Relaxed point defects in MgHgTe2 (I-42d)

Each is one defect in a periodic cell, named by the atoms that it adds and removes. Nearby atoms may have rearranged, and its site needn't be the most stable one. Unless it was free, the lattice is the bulk crystal's, which may come from another functional.

Hg in place of one Te atom (Hg13Mg12Te23, charge -2), relaxed in r2SCAN+rVV10:
48
Lattice="3.2318 -9.6953 -6.5142 3.2318 9.6953 -6.5142 9.6953 -3.2318 6.5142" pbc="T T T"
Mg 6.52 -3.245 -9.861
Hg 8.714 1.135 -9.289
Te 8.189 -1.718 -8.263
Te 4.968 -4.803 -8.225
Te 5.01 1.644 -8.239
Mg 3.349 -3.332 -6.552
Mg 9.751 -3.276 -6.618
Hg 6.496 -0.23 -6.592
Mg 3.329 3.169 -6.623
Hg 4.984 -8.66 -5.693
Hg 5.486 -5.817 -5.304
Te 14.594 -4.874 -4.977
Te 8.094 1.578 -4.961
Te 4.856 4.788 -4.961
Te 8.316 -4.845 -4.888
Te 11.299 -1.66 -4.945
Te 4.875 -1.721 -4.833
Mg 9.693 -0.022 -3.352
Mg 3.672 -6.539 -3.292
Hg 12.977 -3.207 -3.254
Mg 9.807 -6.454 -3.233
Hg 6.715 -3.265 -3.189
Mg 3.351 -0.01 -3.225
Hg 6.3 3.022 -3.192
Te 11.327 -11.415 -1.8
Te 1.743 -1.818 -1.811
Te 8.092 4.821 -1.768
Te 11.334 1.498 -1.692
Te 8.247 -8.074 -1.63
Te 11.42 -4.898 -1.587
Te 4.995 -4.819 -1.509
Te 8.154 -1.484 -1.547
Te 4.631 1.647 -1.431
Mg 12.795 6.087 -0.451
Hg 9.665 3.184 -0.068
Hg 9.795 -9.766 -0.027
Mg 6.601 -6.544 -0.02
Hg 9.767 -3.235 0.028
Mg 6.318 -0.022 -0.015
Hg 3.422 -3.151 0.171
Te 11.537 -8.278 1.615
Te 8.084 -4.866 1.634
Te 11.478 -1.628 1.611
Te 8.031 1.572 1.566
Te 4.711 -1.345 1.815
Hg 9.761 -6.668 3.094
Mg 6.353 -3.176 3.085
Hg 9.79 0.065 3.22

Hg in place of one Te atom (Hg13Mg12Te23, charge -1, atomic moments summing to 0.6 μB), relaxed in r2SCAN+rVV10:
48
Lattice="3.2318 -9.6953 -6.5142 3.2318 9.6953 -6.5142 9.6953 -3.2318 6.5142" pbc="T T T"
Mg 6.54 -3.289 -9.732
Te 8.2 -1.605 -8.3
Te 4.975 1.652 -8.199
Te 4.92 -4.858 -8.077
Mg 9.668 -3.253 -6.618
Hg 6.505 -0.2 -6.577
Hg 12.935 -0.088 -6.59
Mg 3.313 3.193 -6.569
Mg 3.276 -3.257 -6.537
Hg 5.561 -8.876 -6.21
Hg 5.571 -6.038 -5.369
Te 8.125 1.573 -4.963
Te 8.206 -4.856 -4.858
Te 14.641 -4.893 -4.871
Te 11.257 -1.677 -4.93
Te 4.851 4.818 -4.917
Te 4.856 -1.688 -4.845
Hg 12.947 3.005 -3.392
Mg 3.511 -6.499 -3.264
Hg 12.97 -3.186 -3.257
Mg 9.694 -0.017 -3.32
Hg 6.447 3.123 -3.251
Mg 9.757 -6.473 -3.205
Hg 6.621 -3.216 -3.166
Mg 3.365 0.01 -3.208
Hg 5.445 -8.512 -3.116
Te 1.703 -1.809 -1.825
Te 11.354 -11.445 -1.718
Te 8.129 -8.117 -1.698
Te 8.112 4.87 -1.694
Te 11.371 -4.866 -1.608
Te 11.312 1.505 -1.647
Te 4.937 -4.841 -1.538
Te 8.159 -1.514 -1.546
Te 4.782 1.658 -1.489
Mg 12.845 6.118 -0.305
Mg 6.581 -6.534 -0.043
Mg 6.39 -0.025 0.012
Hg 9.689 3.226 -0.009
Hg 9.749 -3.235 0.07
Hg 3.391 -3.142 0.144
Te 11.479 -8.265 1.562
Te 8.065 -4.885 1.638
Te 11.464 -1.623 1.646
Te 8.061 1.592 1.625
Te 4.742 -1.371 1.794
Mg 6.389 -3.179 3.123
Hg 9.771 0.029 3.26

One Hg vacancy (Hg31Mg32Te64, charge -2), relaxed in r2SCAN+rVV10:
127
Lattice="12.9271 12.9271 0 -12.9271 12.9271 0 0 12.9271 13.0284" pbc="T T T"
Hg 9.675 16.153 0.021
Mg 0.006 19.396 0.001
Hg 3.243 22.61 0.029
Mg 0.001 25.857 0.037
Hg -9.754 16.093 0.055
Hg -3.184 22.656 0.052
Te -1.555 4.839 1.625
Te -4.902 8.081 1.635
Te 1.575 8.083 1.635
Te -8.044 11.339 1.636
Te -1.566 11.31 1.601
Te 4.886 11.307 1.606
Te -4.894 14.549 1.63
Te 8.024 14.532 1.644
Te 1.559 14.55 1.621
Te -8.039 17.771 1.617
Te -1.578 17.773 1.611
Te 4.888 17.783 1.611
Te -4.89 21.011 1.638
Te 1.548 21.028 1.65
Te -11.37 14.501 1.711
Te -1.568 24.28 1.689
Mg -6.484 9.704 3.244
Mg -0.013 9.694 3.247
Hg -3.243 12.893 3.249
Hg 3.244 12.936 3.249
Mg -0.005 16.171 3.248
Mg 6.455 16.167 3.242
Mg 6.47 9.714 3.264
Mg -6.489 16.147 3.267
Hg -9.72 19.347 3.286
Hg -3.199 19.406 3.287
Hg 3.23 19.398 3.253
Hg 9.696 19.366 3.254
Mg 0.078 22.714 3.338
Mg -0.096 29.012 3.33
Hg 3.086 25.618 3.409
Hg -3.113 26.055 3.393
Te -8.138 14.573 4.841
Te -4.8 24.2 4.846
Te -1.606 8.117 4.889
Te -4.865 11.258 4.893
Te 1.616 11.262 4.878
Te -1.622 14.589 4.876
Te 4.859 14.593 4.894
Te -11.318 17.676 4.899
Te -4.852 17.722 4.884
Te 1.601 17.74 4.887
Te 8.082 17.71 4.883
Te -8.081 21.058 4.884
Te -1.615 21.101 4.898
Te 4.828 21.078 4.885
Te 1.383 24.334 5.125
Te -1.422 27.386 5.093
Mg 3.13 22.679 6.432
Mg -3.136 29.047 6.433
Mg -3.224 9.695 6.503
Hg -0.007 12.914 6.512
Mg -3.233 16.162 6.518
Mg 3.23 16.171 6.501
Hg -6.467 19.381 6.53
Hg 6.452 19.381 6.492
Hg 0.016 19.457 6.532
Mg -9.687 22.631 6.521
Hg -6.394 25.826 6.499
Hg 6.381 25.86 6.487
Hg -0.025 32.231 6.532
Mg -3.172 22.731 6.585
Mg 3.191 28.995 6.585
Te -1.508 24.458 7.909
Te 1.541 27.257 7.908
Te -4.813 14.533 8.12
Te 1.66 14.55 8.134
Te -8.148 17.768 8.145
Te -1.668 17.792 8.138
Te 4.794 17.776 8.148
Te -11.264 20.995 8.121
Te -4.78 21.029 8.123
Te 8.13 21.005 8.127
Te 4.753 24.236 8.13
Te -8.119 24.253 8.145
Te -4.748 27.469 8.116
Te -1.666 11.309 8.157
Te 1.651 21.062 8.17
Te -1.654 30.647 8.187
Hg -0.225 22.739 9.617
Hg 0.212 28.931 9.621
Hg 6.438 22.633 9.737
Mg -3.146 25.767 9.678
Mg 3.145 25.932 9.688
Hg -6.431 29.043 9.739
Mg 3.229 12.931 9.774
Hg -0.02 16.159 9.776
Mg -3.241 19.406 9.772
Mg 3.21 19.41 9.757
Hg -6.443 22.615 9.773
Mg 9.679 25.864 9.772
Hg 6.449 29.071 9.765
Mg -3.223 32.305 9.755
Mg 3.222 32.316 9.777
Hg 0.025 35.528 9.78
Te 1.568 24.286 11.323
Te -1.578 27.415 11.322
Te -1.623 14.489 11.411
Te -4.854 17.826 11.393
Te 1.62 17.815 11.405
Te -8.082 20.96 11.397
Te -1.601 20.961 11.38
Te 4.842 20.962 11.398
Te -11.306 24.293 11.413
Te -4.83 24.308 11.381
Te 8.082 24.275 11.398
Te -8.086 27.431 11.4
Te 4.827 27.407 11.38
Te -4.844 30.741 11.395
Te 1.589 30.747 11.376
Te -1.623 33.888 11.403
Mg -6.462 19.398 13.023
Mg 0.005 19.398 13.027
Mg 6.47 19.394 13.026
Hg -3.243 22.598 12.998
Hg 3.172 22.66 12.969
Mg -6.463 25.858 13.022
Mg 0.003 25.859 12.986
Mg 6.465 25.859 13.016
Hg -3.19 29.02 12.974
Hg 3.219 29.091 12.993
